Relaxed structures from a DFT study of gaseous TaHCl2; name: dichlorohydridotantalum

They can include metastable forms and fragments. An ion may have rearranged or come apart. Learned potentials proposed many of the starting structures.

The neutral form of TaHCl2 (2 Cl, 1 H and 1 Ta atoms, triplet), relaxed in ωB97X-D3(BJ):
4
pbc="F F F"
Ta 0.012 -0.023 0.046
H -0.374 0.709 -1.508
Cl -1.805 0.081 1.42
Cl 2.167 -0.767 0.042

The cation of TaHCl2 (2 Cl, 1 H and 1 Ta atoms, charge +1, doublet), relaxed in ωB97X-D3(BJ):
4
pbc="F F F"
Ta -0.114 -0.365 -0.156
H -0.427 0.575 -1.586
Cl -1.49 0.197 1.455
Cl 2.031 -0.407 0.288

The anion of TaHCl2 (2 Cl, 1 H and 1 Ta atoms, charge -1, quartet), relaxed in ωB97X-D3(BJ):
4
pbc="F F F"
Ta -0.078 -0.12 -0.157
H -0.387 0.863 -1.669
Cl -1.733 0.024 1.574
Cl 2.197 -0.767 0.252
